Relaxed structures from a DFT study of these cases:
- solid Sc(C5H7O3)3 (C5H7O3 has SMILES COC(=O)C=C(C)[O-]); molecular crystal, 2 formula units per primitive cell, hypothetical packing copied from the Al analogue
- gaseous Sc(C5H7O3)3 (C5H7O3 has SMILES COC(=O)C=C(C)[O-]); 2 formula units per primitive cell, hypothetical packing copied from the Al analogue

They can include metastable forms, forms that only their symmetry keeps from distorting, and reference structures, such as a clean host or a free molecule. Many lattices were held, and may come from another functional.

The crystal (Sc(C5H7O3)3), relaxed in rev-vdW-DF2 with the lattice free:
{"group": "P-1", "cell": {"a": 6.073, "b": 10.273, "c": 15.174, "alpha": 91.13, "beta": 93.29, "gamma": 99.29}, "sites": [["C", "2i", 0.0389, 0.9811, 0.6339], ["C", "2i", 0.0988, 0.3626, 0.7417], ["C", "2i", 0.1047, 0.3083, 0.0437], ["C", "2i", 0.2196, 0.9888, 0.1534], ["C", "2i", 0.2324, 0.7874, 0.8934], ["C", "2i", 0.241, 0.3116, 0.8052], ["C", "2i", 0.2449, 0.6707, 0.3461], ["C", "2i", 0.2466, 0.3225, 0.504], ["C", "2i", 0.2994, 0.8386, 0.6007], ["C", "2i", 0.4069, 0.1043, 0.1586], ["C", "2i", 0.4078, 0.8966, 0.8916], ["C", "2i", 0.4084, 0.6762, 0.0963], ["C", "2i", 0.4159, 0.2937, 0.4411], ["C", "2i", 0.4485, 0.3809, 0.8354], ["C", "2i", 0.4733, 0.8137, 0.5472], ["H", "2i", 0.0467, 0.3861, 0.0038], ["H", "2i", 0.0509, 0.953, 0.405], ["H", "2i", 0.06, 0.025, 0.1592], ["H", "2i", 0.0765, 0.1056, 0.3465], ["H", "2i", 0.0959, 0.3423, 0.4659], ["H", "2i", 0.126, 0.0333, 0.6933], ["H", "2i", 0.1668, 0.3479, 0.1096], ["H", "2i", 0.1777, 0.6701, 0.4118], ["H", "2i", 0.1833, 0.2141, 0.8302], ["H", "2i", 0.2021, 0.2414, 0.5491], ["H", "2i", 0.2127, 0.9299, 0.0918], ["H", "2i", 0.2348, 0.2675, 0.0103], ["H", "2i", 0.2405, 0.9241, 0.2095], ["H", "2i", 0.2413, 0.6766, 0.1208], ["H", "2i", 0.2711, 0.5711, 0.3271], ["H", "2i", 0.3147, 0.4132, 0.5434], ["H", "2i", 0.3863, 0.6125, 0.0359], ["H", "2i", 0.4, 0.9814, 0.9349], ["H", "2i", 0.401, 0.7413, 0.3458], ["H", "2i", 0.4804, 0.7769, 0.0792], ["H", "2i", 0.483, 0.1194, 0.5062], ["O", "2i", 0.076, 0.8019, 0.9512], ["O", "2i", 0.0933, 0.7196, 0.282], ["O", "2i", 0.1363, 0.4742, 0.7067], ["O", "2i", 0.203, 0.9438, 0.5765], ["O", "2i", 0.2139, 0.6804, 0.8487], ["O", "2i", 0.2272, 0.7722, 0.6654], ["O", "2i", 0.3835, 0.2009, 0.2117], ["O", "2i", 0.4521, 0.3766, 0.3777], ["O", "2i", 0.4677, 0.5036, 0.1917], ["Sc", "2i", 0.3949, 0.637, 0.7385]]}

A free molecule (15 C, 21 H, 9 O and 1 Sc atoms), relaxed in rev-vdW-DF2:
46
pbc="F F F"
H 3.609 -0.194 2.858
H -3.492 -2.962 0.513
H -0.373 3.488 -2.987
H 3.405 -4.068 0.771
H 2.561 -2.989 -0.405
H 1.654 -3.681 0.974
H -1.958 -1.468 -3.353
H -2.178 -3.229 -3.684
H -0.677 -2.625 -2.882
H 3.358 1.353 -3.953
H 2.407 0.052 -3.139
H 3.331 1.226 -2.153
H 1.678 2.411 4.134
H 2.571 3.141 2.793
H 3.391 1.953 3.86
H -3.849 -0.783 3.208
H -2.594 -1.919 3.724
H -4.006 -2.522 2.794
H -3.44 3.267 -1.33
H -2.384 4.456 -2.163
H -2.484 4.406 -0.372
O 3.055 -2.201 1.477
O -2.435 -2.722 -1.739
O 1.633 2.002 -3.112
O 1.194 -1.14 0.769
O -1.189 -1.029 -0.919
O 0.921 0.968 -1.237
O 0.843 1.368 1.836
O -1.671 -0.44 1.722
O -1.414 1.978 -0.199
C 2.241 -1.114 1.477
C -2.07 -1.911 -0.712
C 0.727 1.862 -2.11
C 2.681 -0.054 2.308
C -2.754 -2.162 0.503
C -0.356 2.773 -2.168
C 1.955 1.123 2.452
C -2.528 -1.409 1.649
C -1.36 2.791 -1.206
C 2.632 -3.303 0.646
C -1.762 -2.488 -2.993
C 2.753 1.094 -3.078
C 2.444 2.211 3.369
C -3.3 -1.69 2.91
C -2.476 3.797 -1.29
Sc -0.294 0.381 0.44

A free molecule (15 C, 21 H, 9 O and 1 Sc atoms), relaxed in rev-vdW-DF2:
46
pbc="F F F"
H -1.355 0.572 -4.363
H -0.669 3.368 3.067
H 1.525 -4.11 1.406
H 1.637 3.691 -3.507
H 2.082 2.433 -2.291
H 0.765 3.59 -1.929
H 2.839 0.683 2.944
H 3.602 2.296 3.217
H 3.162 1.759 1.551
H 4.219 -2.747 -1.803
H 3.558 -1.176 -1.207
H 2.625 -2.139 -2.393
H -2.655 -2.498 -3.323
H -2.983 -1.159 -4.472
H -3.919 -1.319 -2.95
H -3.867 2.082 2.552
H -3.598 3.162 1.177
H -3.018 3.642 2.807
H -0.886 -3.11 3.725
H -0.149 -4.59 3.026
H -1.778 -4.04 2.514
O 0.319 2.156 -3.395
O 1.616 2.385 2.824
O 2.716 -2.947 -0.458
O 0.022 1.166 -1.389
O 0.752 0.848 1.416
O 1.101 -1.372 -0.442
O -1.811 -0.882 -1.393
O -1.955 1.084 1
O -0.876 -1.792 1.42
C -0.279 1.218 -2.616
C 0.559 1.854 2.157
C 1.564 -2.44 0.051
C -1.204 0.391 -3.3
C -0.672 2.515 2.391
C 1.002 -3.206 1.102
C -1.928 -0.603 -2.653
C -1.863 2.089 1.813
C -0.191 -2.85 1.721
C 1.261 3.02 -2.727
C 2.885 1.73 2.614
C 3.311 -2.195 -1.537
C -2.927 -1.435 -3.412
C -3.154 2.799 2.117
C -0.77 -3.711 2.81
Sc -0.616 -0.211 0.136
